Relaxed structures from a DFT study of Zr in place of Nb at the 180° domain wall on (11-20) in R3c LiNbO3

They can include metastable forms and reference structures, such as a clean host or a free molecule. Learned potentials proposed many of the starting structures, and made any amorphous part.

The defect with the wall at one place (Li44Nb43O132Zr, charge -1), relaxed in r2SCAN+rVV10:
220
Lattice="9.2254 2.9541 0 -9.2254 5.9081 0 4.6119 1.4767 28.1051" pbc="T T T"
O -1.594 2.269 0.309
O 3.037 4.899 0.347
O -6.209 5.222 0.309
O -1.574 7.854 0.347
O 3.128 2.051 0.63
O -1.486 5.006 0.627
Nb -0.528 6.491 1.249
Nb -2.825 3.508 1.305
Nb 4.082 3.539 1.252
Li 0.173 3.566 1.333
Li 7.04 3.579 1.296
Nb -7.453 6.47 1.287
Li -4.446 6.523 1.339
Li 2.426 6.535 1.299
O 5.449 4.989 1.974
O 0.834 7.946 1.97
O 5.438 2.274 2.214
O 0.824 5.227 2.213
O 0.863 1.938 2.278
O -3.749 4.89 2.278
O -1.438 3.401 2.833
O -6.053 6.353 2.83
O 3.163 3.754 2.928
O -1.45 6.709 2.927
O 7.769 3.514 3.161
O 3.156 6.466 3.161
Nb -0.537 2.039 3.827
Li 2.465 2.074 3.808
Nb -5.155 4.999 3.819
Li -2.148 5.03 3.815
Nb 1.76 4.995 3.844
Nb -2.849 7.947 3.842
Li 0.132 7.94 3.85
Li 4.741 4.989 3.851
O 0.858 3.498 4.514
O -3.754 6.451 4.513
O 0.859 0.779 4.742
O -3.755 3.732 4.744
O 5.502 3.402 4.832
O 0.889 6.356 4.83
O 3.195 4.878 5.384
O -1.417 7.832 5.383
O -1.447 2.255 5.478
O -6.06 5.211 5.476
O 3.165 2.02 5.703
O -1.448 4.973 5.705
Nb -2.846 3.513 6.388
Nb 4.069 3.514 6.377
Li 7.051 3.504 6.371
Li 0.163 3.556 6.403
Nb -7.454 6.465 6.389
Li -4.445 6.507 6.405
Nb -0.55 6.468 6.386
Li 2.437 6.462 6.368
O 5.461 4.991 7.06
O 0.848 7.945 7.056
O 5.468 2.28 7.29
O 0.857 5.235 7.287
O 0.87 1.922 7.386
O -3.743 4.877 7.388
O -1.441 3.414 7.944
O -6.055 6.367 7.943
O 3.127 3.751 8.001
O -1.486 6.708 8.001
O 7.753 3.514 8.249
O 3.144 6.468 8.244
Nb -0.515 2.035 8.906
Li 2.484 2.093 8.883
Nb -5.129 4.988 8.909
Li 4.727 5.049 8.931
Li -2.136 5.055 8.879
Li 0.105 8.009 8.919
Nb 6.372 2.082 8.985
Nb 1.777 5.018 8.972
O 0.824 3.528 9.59
O -3.79 6.481 9.588
O 5.329 3.42 9.881
O 9.94 3.74 9.911
O 0.728 6.379 9.865
O 5.329 6.695 9.912
O 3.063 4.87 10.493
O 7.661 5.178 10.541
O -1.551 7.819 10.494
O 3.047 8.131 10.541
O 2.95 2.118 10.827
O -1.66 5.073 10.823
Li 1.303 3.545 11.548
Li 8.275 3.541 11.5
Nb -2.599 3.578 11.459
Nb -7.215 6.532 11.461
Li -3.308 6.501 11.539
Nb -0.309 6.55 11.509
Li 3.665 6.499 11.502
Nb 4.279 3.604 11.55
O 5.249 5.093 12.165
O 0.635 8.039 12.163
O 0.65 1.886 12.412
O -3.96 4.846 12.41
O 5.222 2.231 12.462
O 0.613 5.181 12.453
O 2.902 3.733 13.021
O -1.701 6.675 13.016
O -1.685 3.365 13.128
O -6.302 6.32 13.13
O 7.55 3.611 13.359
O 2.937 6.571 13.365
Li 3.611 2.091 14.024
Li -0.987 5.053 14.026
Li 5.964 5.085 14.046
Nb 8.953 5.064 14.05
Nb -2.582 8.032 14.042
Nb 4.343 8.02 14.047
Nb 1.994 5.116 14.066
Li 1.328 8.029 14.054
O 0.626 3.611 14.703
O -3.991 6.579 14.702
O 5.237 3.396 14.919
O 0.609 6.321 14.921
O 9.834 3.72 15.043
O 5.218 6.676 15.035
O 7.53 5.179 15.604
O 2.921 8.135 15.606
O 2.925 4.853 15.674
O -1.679 7.819 15.662
O 2.928 2.142 15.914
O -1.682 5.079 15.885
Li 1.372 3.567 16.587
Nb 4.36 3.571 16.59
Li 8.264 3.578 16.591
Li -3.253 6.507 16.587
Li 3.65 6.52 16.609
Nb 6.67 6.537 16.597
Nb 2.053 9.486 16.594
Nb -0.278 6.517 16.661
O 5.233 5.094 17.252
O 0.632 8.05 17.252
O 5.213 2.21 17.531
O 9.893 4.878 17.502
O 5.232 7.804 17.505
O 0.677 5.18 17.553
O -1.64 6.579 18.092
O 2.949 3.706 18.165
O 7.547 6.373 18.241
O 2.927 9.278 18.248
O 7.584 3.721 18.464
O 2.919 6.564 18.519
Nb 8.956 5.002 19.126
Li 5.969 5.055 19.143
Li 3.621 2.079 19.164
Li -0.95 5.022 19.17
Nb 2.041 5.011 19.173
Zr -2.591 8 19.162
Li 1.379 7.987 19.154
Nb 4.352 7.979 19.16
O 0.607 3.639 19.794
O -4.03 6.54 19.857
O 5.198 3.428 20.073
O 0.628 6.34 20.069
O 9.868 3.717 20.158
O 5.238 6.652 20.163
O 2.924 8.139 20.744
O 2.915 4.859 20.829
O 7.558 5.196 20.751
O -1.646 7.797 20.924
O 2.923 2.142 21.063
O -1.682 5.084 21.07
Li 1.298 3.583 21.708
Nb 4.349 3.58 21.729
Li 8.266 3.572 21.739
Li -3.258 6.524 21.738
Li 3.655 6.523 21.725
Nb 6.666 6.521 21.718
Nb -0.276 6.584 21.695
Nb 2.053 9.479 21.725
O 5.229 5.098 22.403
O 0.658 8.051 22.415
O 9.841 4.853 22.646
O 5.231 7.812 22.648
O 5.226 2.231 22.719
O 0.597 5.194 22.737
O 2.909 3.717 23.284
O -1.691 6.655 23.325
O 7.538 6.333 23.392
O 2.942 9.307 23.388
O 7.539 3.619 23.623
O 2.929 6.581 23.618
Nb 2.007 5.071 24.234
Li 3.661 2.127 24.278
Li 5.933 5.038 24.293
Li -0.949 5.072 24.263
Nb 8.944 5.074 24.283
Nb -2.571 8.007 24.273
Li 1.326 7.996 24.306
Nb 4.335 8.032 24.28
O 0.624 3.607 24.958
O -3.984 6.568 24.961
O 5.228 3.367 25.191
O 0.623 6.328 25.205
O 9.832 3.716 25.299
O 5.222 6.675 25.296
O 2.941 4.836 25.901
O 7.534 5.185 25.861
O -1.661 7.805 25.924
O 2.92 8.142 25.854
O 12.166 5.084 26.157
O 7.557 8.042 26.158
Li 1.351 3.551 26.812
Nb 4.298 3.605 26.836
Li 8.223 3.55 26.787
Nb 11.223 3.599 26.814
Li -3.264 6.503 26.821
Li 3.593 6.498 26.774
Nb 6.611 6.556 26.81
Nb -0.298 6.54 26.861
O 5.254 5.08 27.492
O 0.649 8.027 27.502
O 5.338 2.236 27.779
O 9.981 4.863 27.823
O 0.732 5.179 27.786
O 5.37 7.82 27.823

The defect with the wall at one place (Li44Nb43O132Zr, charge -1), relaxed in r2SCAN+rVV10:
220
Lattice="9.2254 2.9541 0 -9.2254 5.9081 0 4.6119 1.4767 28.1051" pbc="T T T"
O -1.564 2.25 0.282
O 3.074 4.891 0.319
O -6.174 5.207 0.282
O -1.532 7.835 0.326
O 3.158 2.043 0.601
O -1.448 4.99 0.612
Nb 4.104 3.529 1.243
Nb -2.805 3.514 1.295
Li 0.216 3.57 1.332
Li 7.071 3.565 1.284
Nb -7.417 6.47 1.291
Li -4.415 6.518 1.317
Nb -0.491 6.463 1.268
Li 2.456 6.519 1.293
O 5.475 4.982 1.946
O 0.866 7.939 1.948
O 5.468 2.265 2.18
O -3.727 4.885 2.244
O 0.865 5.234 2.204
O 0.887 1.928 2.25
O -1.415 3.395 2.808
O -6.026 6.354 2.805
O 3.183 3.743 2.899
O -1.421 6.703 2.914
O 7.791 3.502 3.143
O 3.182 6.463 3.146
Nb -0.529 2.037 3.824
Li 2.48 2.074 3.798
Nb 6.378 2.063 3.831
Nb -5.137 4.996 3.822
Li -2.125 5.033 3.811
Li 4.755 4.998 3.842
Li 0.144 7.943 3.826
Nb 1.8 4.999 3.871
O 0.877 3.489 4.487
O -3.733 6.451 4.481
O 0.864 0.764 4.716
O -3.732 3.737 4.713
O 5.498 3.416 4.779
O 0.897 6.353 4.821
O 3.21 4.877 5.367
O -1.42 7.839 5.385
O -1.425 2.259 5.457
O -6.035 5.218 5.459
O 3.149 2.021 5.688
O -1.423 4.973 5.701
Nb 1.753 0.592 6.38
Nb -2.86 3.549 6.387
Li 0.153 3.547 6.38
Nb 4.082 3.486 6.409
Li 7.064 3.546 6.366
Li -4.459 6.498 6.367
Nb -0.543 6.49 6.375
Li 2.509 6.487 6.396
O 5.489 4.987 7.034
O 0.882 7.929 7.041
O 5.453 2.274 7.18
O 0.891 5.212 7.276
O 0.882 1.932 7.36
O -3.751 4.876 7.353
O -1.431 3.419 7.941
O -6.061 6.354 7.946
O 3.178 3.73 8.034
O -1.392 6.643 8.031
O 7.837 3.531 8.247
O 3.2 6.433 8.309
Nb -0.545 2.092 8.945
Li 2.428 2.083 8.95
Zr 6.397 2.071 8.943
Li 4.757 5.049 8.933
Nb 1.766 5.06 8.932
Li 0.183 7.991 8.94
Li -2.165 5.015 8.962
Nb -5.15 5.069 8.979
O 0.887 3.507 9.585
O -3.777 6.35 9.641
O 10.105 3.747 9.857
O 0.857 6.365 9.938
O 5.485 6.652 9.863
O 5.446 3.493 10.012
O 3.13 4.891 10.551
O 7.799 5.221 10.599
O -1.406 7.861 10.572
O 3.138 8.147 10.602
O 3.174 2.022 10.852
O -1.427 4.977 10.852
Nb 4.084 3.554 11.443
Nb 10.978 3.539 11.511
Li 0.155 3.551 11.496
Li 7.06 3.563 11.518
Li -4.457 6.492 11.515
Nb -0.554 6.499 11.515
Li 2.434 6.503 11.518
Nb 6.361 6.487 11.508
O 5.488 4.993 12.22
O 0.878 7.93 12.191
O 5.484 2.252 12.443
O 0.881 5.218 12.43
O 0.884 1.936 12.499
O -3.723 4.892 12.501
O -1.413 3.394 13.069
O -6.028 6.351 13.061
O 3.196 3.75 13.183
O -1.432 6.675 13.184
O 7.797 3.492 13.402
O 3.179 6.46 13.4
Li 2.48 2.041 14.049
Nb 1.812 4.953 14.039
Li -2.158 4.986 14.059
Li 4.792 5.017 14.078
Nb 8.687 5.004 14.057
Nb -2.838 7.946 14.063
Li 0.195 7.978 14.081
Nb 4.079 7.959 14.055
O 0.868 3.5 14.74
O -3.745 6.46 14.746
O 10.108 3.751 14.974
O 5.49 6.706 14.976
O 5.506 3.396 15.088
O 0.903 6.338 15.083
O -1.416 7.839 15.641
O 3.193 4.89 15.651
O 7.765 5.223 15.694
O 3.155 8.184 15.693
O 3.171 2.031 15.941
O -1.444 4.976 15.938
Nb 4.114 3.52 16.595
Nb 11.021 3.536 16.643
Li 0.142 3.571 16.603
Li 7.113 3.567 16.566
Li -4.469 6.53 16.604
Nb -0.473 6.464 16.554
Li 2.502 6.523 16.556
Nb 6.405 6.491 16.645
O 5.464 4.998 17.282
O 0.855 7.953 17.277
O 5.357 2.253 17.609
O 9.985 4.893 17.563
O 0.743 5.201 17.61
O 5.37 7.847 17.563
O 3.077 3.692 18.239
O 7.702 6.33 18.192
O -1.524 6.65 18.223
O 3.09 9.284 18.194
O 7.596 3.589 18.517
O 2.981 6.543 18.516
Nb 2.028 5.052 19.134
Nb -2.566 7.987 19.119
Li 3.701 2.061 19.186
Li -0.921 5.019 19.173
Li 5.944 5.014 19.225
Nb 8.935 5.08 19.194
Li 1.324 7.976 19.221
Nb 4.321 8.034 19.197
O 0.661 3.603 19.859
O -3.947 6.557 19.855
O 5.291 3.362 20.103
O 0.678 6.319 20.103
O 9.86 3.703 20.161
O 5.247 6.657 20.159
O 7.548 5.193 20.717
O 2.936 8.148 20.719
O 2.948 4.836 20.817
O -1.662 7.79 20.814
O 2.956 2.125 21.048
O -1.656 5.079 21.045
Li 1.37 3.607 21.736
Nb 4.356 3.6 21.718
Li 8.25 3.562 21.7
Li 3.642 6.513 21.702
Li -3.246 6.565 21.733
Nb -0.264 6.555 21.727
Nb 6.651 6.556 21.717
Nb 2.034 9.511 21.716
O 5.253 5.097 22.399
O 0.64 8.05 22.401
O 9.864 4.859 22.628
O 5.252 7.815 22.626
O 5.223 2.237 22.72
O 0.61 5.192 22.72
O 2.916 3.713 23.274
O -1.697 6.668 23.272
O 7.559 6.338 23.361
O 2.946 9.291 23.363
O 7.558 3.619 23.592
O 2.946 6.572 23.591
Li 3.674 2.129 24.255
Li 5.953 5.039 24.289
Li -0.935 5.08 24.254
Nb 2.045 5.073 24.261
Nb 8.96 5.07 24.285
Nb -2.571 8.03 24.263
Li 1.34 7.994 24.296
Nb 4.342 8.03 24.277
O 0.649 3.604 24.943
O -3.964 6.556 24.943
O 5.255 3.361 25.177
O 0.643 6.316 25.176
O 9.859 3.717 25.275
O 5.243 6.669 25.271
O 7.555 5.18 25.827
O 2.943 8.131 25.827
O 2.982 4.842 25.891
O -1.632 7.795 25.89
O 12.197 5.078 26.135
O 7.582 8.036 26.13
Li 1.38 3.533 26.805
Li 8.255 3.545 26.765
Li -3.234 6.49 26.807
Li 3.633 6.504 26.771
Nb 6.631 6.561 26.8
Nb 2.034 9.507 26.818
Nb 4.334 3.578 26.855
Nb -0.276 6.529 26.853
O 5.292 5.064 27.477
O 0.678 8.019 27.474
O 5.381 2.216 27.757
O 10.016 4.848 27.796
O 0.77 5.17 27.756
O 5.401 7.801 27.795

The defect with the wall at one place (Li44Nb43O132Zr, charge -1), relaxed in r2SCAN+rVV10:
220
Lattice="9.2254 2.9541 0 -9.2254 5.9081 0 4.6119 1.4767 28.1051" pbc="T T T"
O -1.585 2.252 0.292
O 3.051 4.889 0.333
O -6.197 5.208 0.292
O -1.562 7.843 0.333
O 3.142 2.04 0.617
O -1.469 4.993 0.618
Nb 4.093 3.527 1.249
Nb -2.815 3.509 1.308
Li 0.188 3.567 1.336
Li 7.048 3.566 1.294
Nb -7.428 6.463 1.305
Li -4.424 6.521 1.333
Nb -0.52 6.48 1.253
Li 2.435 6.521 1.294
O 5.458 4.983 1.961
O 0.846 7.938 1.96
O 5.453 2.271 2.202
O 0.841 5.226 2.203
O 0.875 1.93 2.261
O -3.738 4.885 2.261
O -1.425 3.388 2.818
O -6.039 6.345 2.818
O 3.169 3.742 2.914
O -1.442 6.696 2.915
O 7.784 3.503 3.15
O 3.17 6.459 3.148
Nb -0.526 2.025 3.83
Li 2.479 2.066 3.816
Nb -5.143 4.983 3.83
Li -2.135 5.022 3.811
Nb 1.775 4.992 3.845
Li 4.75 4.982 3.849
Nb -2.844 7.949 3.845
Li 0.139 7.94 3.847
O 0.864 3.494 4.502
O -3.749 6.447 4.502
O 0.872 0.779 4.733
O -3.742 3.731 4.727
O 5.511 3.4 4.815
O 0.896 6.355 4.817
O 3.204 4.871 5.367
O -1.409 7.825 5.369
O -1.444 2.247 5.465
O -6.058 5.197 5.465
O 3.174 2.01 5.696
O -1.44 4.967 5.693
Nb -2.84 3.515 6.387
Nb 4.069 3.505 6.392
Li 7.055 3.497 6.369
Li 0.177 3.556 6.402
Li 2.444 6.446 6.368
Nb -7.449 6.469 6.4
Li -4.441 6.515 6.404
Nb -0.536 6.459 6.378
O 5.462 4.993 7.044
O 0.849 7.943 7.05
O 5.48 2.287 7.276
O 0.862 5.232 7.271
O 0.869 1.921 7.377
O -3.743 4.876 7.372
O -1.442 3.409 7.931
O -6.054 6.362 7.933
O 3.132 3.749 7.99
O -1.487 6.703 7.987
O 7.765 3.514 8.239
O 3.144 6.462 8.242
Nb -0.515 2.039 8.915
Li 2.479 2.108 8.878
Nb -5.12 4.979 8.913
Li -2.125 5.047 8.872
Li 4.713 5.056 8.912
Li 0.112 8.006 8.934
Nb 6.4 2.071 8.977
Nb 1.752 5.054 8.99
O 0.824 3.523 9.571
O -3.791 6.485 9.572
O 5.345 3.433 9.854
O 9.944 3.742 9.91
O 0.714 6.374 9.854
O 5.329 6.701 9.899
O 3.053 4.855 10.492
O 7.661 5.175 10.54
O -1.549 7.819 10.485
O 3.053 8.129 10.539
O 2.954 2.119 10.815
O -1.649 5.058 10.788
Li 1.343 3.547 11.515
Li 8.27 3.542 11.502
Nb -2.586 3.588 11.468
Nb 4.316 3.593 11.507
Nb -7.209 6.533 11.454
Li -3.311 6.484 11.518
Li 3.645 6.482 11.52
Nb -0.333 6.542 11.578
O 5.25 5.091 12.153
O 0.644 8.047 12.154
O 0.694 1.91 12.41
O 5.213 2.205 12.413
O -3.965 4.839 12.412
O 0.673 5.181 12.433
O 2.941 3.713 13.039
O -1.655 6.586 12.991
O -1.685 3.403 13.127
O -6.304 6.303 13.132
O 7.592 3.71 13.346
O 2.927 6.556 13.403
Li 3.583 2.066 14.041
Nb 8.94 5.012 14.017
Li 5.97 5.091 14.033
Li 1.379 8.017 14.04
Nb 4.333 8 14.049
Zr 6.603 2.121 14.063
Li -0.975 5.002 14.06
Nb 2.013 5.033 14.058
O 0.596 3.645 14.682
O -4.045 6.553 14.753
O 5.19 3.45 14.956
O 0.626 6.351 14.95
O 9.856 3.727 15.053
O 5.223 6.668 15.057
O 7.543 5.192 15.635
O 2.912 8.137 15.632
O 2.895 4.856 15.71
O -1.662 7.795 15.814
O 2.921 2.145 15.948
O -1.682 5.086 15.956
Li 1.29 3.596 16.591
Nb 4.338 3.586 16.617
Li 8.257 3.571 16.625
Li -3.261 6.534 16.625
Li 3.642 6.523 16.605
Nb 6.657 6.526 16.603
Nb -0.28 6.585 16.584
Nb 2.048 9.484 16.613
O 5.211 5.108 17.287
O 0.643 8.059 17.299
O 9.84 4.867 17.526
O 5.232 7.827 17.529
O 5.222 2.245 17.607
O 0.592 5.208 17.626
O 2.906 3.717 18.178
O -1.692 6.656 18.221
O 7.521 6.33 18.273
O 2.927 9.305 18.273
O 7.532 3.623 18.517
O 2.923 6.585 18.511
Li -0.965 5.05 19.148
Nb 2.015 5.064 19.136
Li 3.642 2.107 19.169
Li 5.942 5.059 19.168
Nb 8.954 5.061 19.167
Nb -2.571 8.001 19.168
Li 1.336 8.017 19.178
Nb 4.347 8.018 19.165
O 0.6 3.625 19.843
O -4.008 6.586 19.845
O 5.215 3.395 20.076
O 0.613 6.357 20.089
O 9.827 3.72 20.172
O 5.217 6.677 20.17
O 7.522 5.196 20.748
O 2.909 8.152 20.744
O 2.902 4.859 20.808
O -1.702 7.828 20.833
O 2.91 2.144 21.061
O -1.7 5.101 21.061
Li 1.336 3.593 21.722
Nb 4.328 3.598 21.714
Li 8.25 3.582 21.722
Li -3.285 6.546 21.735
Nb -0.278 6.544 21.727
Li 3.627 6.527 21.71
Nb 6.645 6.538 21.721
Nb 2.03 9.49 21.723
O 5.215 5.109 22.394
O 0.607 8.059 22.403
O 9.831 4.866 22.642
O 5.22 7.822 22.641
O 5.203 2.249 22.713
O 0.593 5.195 22.717
O 2.894 3.726 23.277
O -1.72 6.678 23.28
O 7.532 6.348 23.384
O 2.921 9.302 23.384
O 7.53 3.63 23.608
O 2.918 6.582 23.606
Li 3.65 2.135 24.262
Li 5.921 5.043 24.29
Li -0.965 5.087 24.267
Nb 2.026 5.074 24.273
Nb 8.939 5.08 24.283
Nb -2.59 8.031 24.271
Li 1.31 7.997 24.295
Nb 4.325 8.033 24.28
O 0.627 3.612 24.953
O -3.988 6.566 24.951
O 5.227 3.367 25.183
O 0.615 6.32 25.183
O 9.834 3.721 25.287
O 5.221 6.675 25.287
O 7.532 5.18 25.847
O 2.919 8.133 25.846
O 2.959 4.845 25.901
O -1.655 7.798 25.899
O 12.173 5.083 26.146
O 7.56 8.038 26.146
Li 1.36 3.539 26.816
Li 8.23 3.544 26.774
Nb 11.23 3.6 26.808
Li -3.253 6.492 26.812
Li 3.618 6.5 26.776
Nb 6.615 6.554 26.808
Nb 4.319 3.575 26.863
Nb -0.293 6.529 26.862
O 5.267 5.067 27.487
O 0.653 8.023 27.486
O 5.363 2.22 27.771
O 9.992 4.855 27.811
O 0.75 5.176 27.772
O 5.379 7.808 27.81

The defect with the wall at one place (Li44Nb43O132Zr, charge -1), relaxed in r2SCAN+rVV10:
220
Lattice="9.2254 2.9541 0 -9.2254 5.9081 0 4.6119 1.4767 28.1051" pbc="T T T"
O -1.581 2.252 0.29
O 3.047 4.891 0.337
O -6.194 5.206 0.29
O -1.566 7.846 0.336
O 3.147 2.042 0.619
O -1.466 4.996 0.619
Nb 4.091 3.534 1.247
Nb -0.523 6.49 1.245
Nb -2.811 3.511 1.31
Li 0.184 3.568 1.334
Li 7.048 3.57 1.295
Nb -7.423 6.465 1.309
Li -4.426 6.523 1.334
Li 2.435 6.525 1.294
O 5.464 4.982 1.96
O 0.851 7.936 1.959
O 5.452 2.27 2.208
O 0.839 5.223 2.206
O 0.881 1.933 2.254
O -3.732 4.887 2.254
O -1.419 3.386 2.814
O -6.032 6.342 2.814
O 3.181 3.745 2.923
O -1.431 6.698 2.923
O 7.788 3.496 3.153
O 3.173 6.452 3.151
Nb -0.521 2.023 3.832
Li 2.491 2.066 3.818
Nb -5.136 4.978 3.83
Li -2.12 5.021 3.817
Nb 1.771 4.992 3.836
Li 4.764 4.978 3.843
Nb -2.84 7.945 3.84
Li 0.151 7.934 3.847
O 0.876 3.487 4.499
O -3.737 6.44 4.499
O 0.884 0.77 4.721
O -3.73 3.722 4.718
O 5.517 3.39 4.829
O 0.901 6.344 4.829
O 3.204 4.873 5.389
O -1.407 7.821 5.392
O -1.431 2.243 5.456
O -6.043 5.195 5.456
O 3.194 2.011 5.702
O -1.419 4.965 5.705
Nb 1.773 0.577 6.397
Nb -2.843 3.532 6.392
Li 0.162 3.544 6.4
Nb 4.072 3.523 6.387
Li 7.072 3.521 6.373
Li -4.459 6.495 6.396
Nb -0.533 6.471 6.391
Li 2.454 6.472 6.376
O 5.489 4.976 7.047
O 0.876 7.931 7.049
O 5.499 2.257 7.286
O -3.725 4.882 7.349
O 0.888 5.217 7.289
O 0.887 1.925 7.353
O -1.415 3.388 7.915
O -6.026 6.342 7.916
O 3.174 3.711 8.021
O -1.439 6.672 8.03
O 3.189 6.443 8.246
O 7.797 3.488 8.252
Nb -0.542 2.037 8.94
Li 2.448 2.034 8.921
Nb 6.385 2.051 8.946
Nb -5.148 4.981 8.939
Li -2.156 4.982 8.931
Nb 1.774 5.008 8.965
Li 4.781 5.044 8.961
Li 0.168 7.984 8.959
O 0.849 3.504 9.59
O -3.766 6.471 9.593
O 10.086 3.756 9.828
O 5.485 6.732 9.827
O 5.484 3.415 9.913
O 0.881 6.36 9.922
O 3.177 4.888 10.475
O 7.738 5.222 10.547
O -1.442 7.84 10.497
O 3.132 8.175 10.551
O 3.135 2.034 10.786
O -1.446 4.976 10.782
Li 7.085 3.569 11.449
Nb 4.107 3.496 11.47
Nb 11.01 3.542 11.516
Li 0.148 3.599 11.466
Li -4.496 6.536 11.456
Nb -0.535 6.47 11.495
Li 2.455 6.495 11.473
Nb 6.409 6.512 11.535
O 5.433 5.024 12.123
O 0.827 7.962 12.131
O 0.756 1.961 12.413
O 5.326 2.269 12.386
O -3.888 4.909 12.427
O 0.786 5.226 12.427
O -1.554 3.411 13.045
O 3.063 3.698 13.102
O -6.176 6.331 13.056
O -1.501 6.569 13.1
O 7.607 3.677 13.356
O 2.936 6.553 13.435
Nb 1.975 5.003 14.028
Nb 8.89 4.993 14.025
Li 3.599 2.042 14.084
Li -0.945 4.968 14.099
Li 5.918 5.028 14.077
Zr -2.641 7.972 14.056
Li 1.342 7.951 14.086
Nb 4.289 7.994 14.062
O 0.619 3.625 14.684
O -4.042 6.539 14.773
O 5.222 3.421 14.986
O 9.864 3.715 15.038
O 0.655 6.323 14.994
O 5.239 6.658 15.038
O 7.55 5.204 15.608
O 2.912 8.145 15.615
O 2.904 4.832 15.716
O -1.654 7.79 15.829
O 2.929 2.134 15.955
O -1.674 5.081 15.959
Li 1.297 3.615 16.588
Nb 4.326 3.607 16.614
Li 8.238 3.568 16.627
Li 3.609 6.506 16.596
Nb 6.645 6.541 16.604
Li -3.277 6.551 16.64
Nb -0.286 6.593 16.601
Nb 2.034 9.497 16.618
O 5.217 5.115 17.291
O 0.648 8.06 17.311
O 9.839 4.866 17.519
O 5.235 7.826 17.522
O 5.209 2.254 17.627
O 0.585 5.204 17.648
O 2.901 3.71 18.192
O -1.701 6.649 18.229
O 7.523 6.324 18.263
O 2.927 9.298 18.268
O 7.533 3.622 18.516
O 2.924 6.582 18.51
Li -0.962 5.048 19.149
Nb 2.011 5.062 19.136
Li 3.651 2.107 19.161
Li 5.943 5.058 19.167
Nb 8.953 5.06 19.17
Nb -2.582 8.004 19.161
Li 1.34 8.014 19.183
Nb 4.345 8.015 19.166
O 0.595 3.62 19.849
O -4.013 6.58 19.848
O 5.217 3.4 20.083
O 0.612 6.36 20.095
O 9.829 3.719 20.169
O 5.218 6.676 20.167
O 7.522 5.196 20.745
O 2.909 8.151 20.742
O 2.896 4.859 20.815
O -1.71 7.826 20.832
O 2.911 2.141 21.06
O -1.7 5.098 21.061
Li 1.335 3.598 21.726
Nb 4.324 3.601 21.716
Li 8.243 3.577 21.721
Nb -0.283 6.548 21.726
Li 3.621 6.525 21.711
Nb 6.643 6.538 21.722
Li -3.285 6.551 21.735
Nb 2.031 9.49 21.723
O 5.214 5.112 22.396
O 0.604 8.063 22.403
O 9.833 4.867 22.642
O 5.221 7.822 22.642
O 5.199 2.251 22.717
O 0.588 5.199 22.72
O 2.889 3.725 23.279
O -1.724 6.678 23.281
O 7.532 6.348 23.384
O 2.92 9.302 23.384
O 7.53 3.631 23.609
O 2.917 6.584 23.608
Li 3.651 2.139 24.261
Nb 6.634 2.124 24.272
Li 5.918 5.041 24.289
Li -0.964 5.092 24.266
Nb 2.024 5.076 24.275
Nb 8.938 5.082 24.28
Li 1.306 7.995 24.292
Nb 4.325 8.035 24.28
O 0.625 3.612 24.955
O -3.989 6.566 24.953
O 5.227 3.367 25.183
O 0.614 6.32 25.183
O 9.834 3.722 25.288
O 5.221 6.675 25.288
O 7.533 5.18 25.85
O 2.92 8.134 25.85
O 2.96 4.844 25.9
O -1.654 7.797 25.898
O 12.173 5.083 26.146
O 7.56 8.037 26.147
Li 1.365 3.541 26.816
Li 8.227 3.541 26.775
Nb 11.226 3.601 26.802
Li -3.247 6.494 26.813
Li 3.617 6.496 26.776
Nb 6.614 6.554 26.804
Nb 4.322 3.573 26.866
Nb -0.291 6.528 26.865
O 5.267 5.069 27.487
O 0.654 8.024 27.486
O 5.368 2.22 27.77
O 9.993 4.857 27.815
O 0.755 5.175 27.771
O 5.38 7.811 27.814
